Relaxed surfaces of KRu2Sb2 (I4/mmm)

Miller indices refer to the conventional cell with roughly a = 4.4 Å, c = 13.2 Å. A slab's termination, or an adsorbate's site, needn't be the most stable one. Unless it was free, the lattice is the bulk crystal's, which may come from another functional.

A (001) slab (6 K, 12 Ru and 12 Sb atoms), relaxed in r2SCAN+rVV10:
30
Lattice="6.1961 0 0 0 6.1961 0 0 0 33.8051" pbc="T T F"
K 0 0 7.989
Sb 3.098 0 9.525
Sb 0 3.098 9.522
Ru 1.561 1.562 10.892
Ru 4.635 1.562 10.892
Ru 1.561 4.634 10.892
Ru 4.635 4.634 10.892
Sb 0 0 12.198
Sb 3.098 3.098 12.248
K 3.098 0 13.878
K 0 3.098 13.88
Sb 0 0 15.562
Sb 3.098 3.098 15.572
Ru 1.548 1.549 16.903
Ru 4.648 1.549 16.903
Ru 1.548 4.647 16.903
Ru 4.648 4.647 16.903
Sb 3.098 0 18.233
Sb 0 3.098 18.243
K 0 0 19.925
K 3.098 3.098 19.927
Sb 3.098 0 21.557
Sb 0 3.098 21.607
Ru 1.561 1.536 22.913
Ru 4.635 1.536 22.913
Ru 1.561 4.66 22.913
Ru 4.635 4.66 22.913
Sb 0 0 24.283
Sb 3.098 3.098 24.28
K 0 3.098 25.816

A (001) slab (3 K, 6 Ru and 6 Sb atoms), relaxed in r2SCAN+rVV10 with the first 7 atoms held:
15
Lattice="4.3813 0 0 0 4.3813 0 0 0 32.1028" pbc="T T F"
K 0 0 12.159
Sb 2.191 2.191 13.862
Ru 2.191 0 15.2
Ru 0 2.191 15.2
Sb 0 0 16.539
K 2.191 2.191 18.241
Sb 0 0 19.943
Sb 0 0 7.953
Ru 2.191 0 9.308
Ru 0 2.191 9.308
Sb 2.191 2.191 10.618
Ru 2.191 0 21.288
Ru 0 2.191 21.288
Sb 2.191 2.191 22.682
K 0 0 24.144
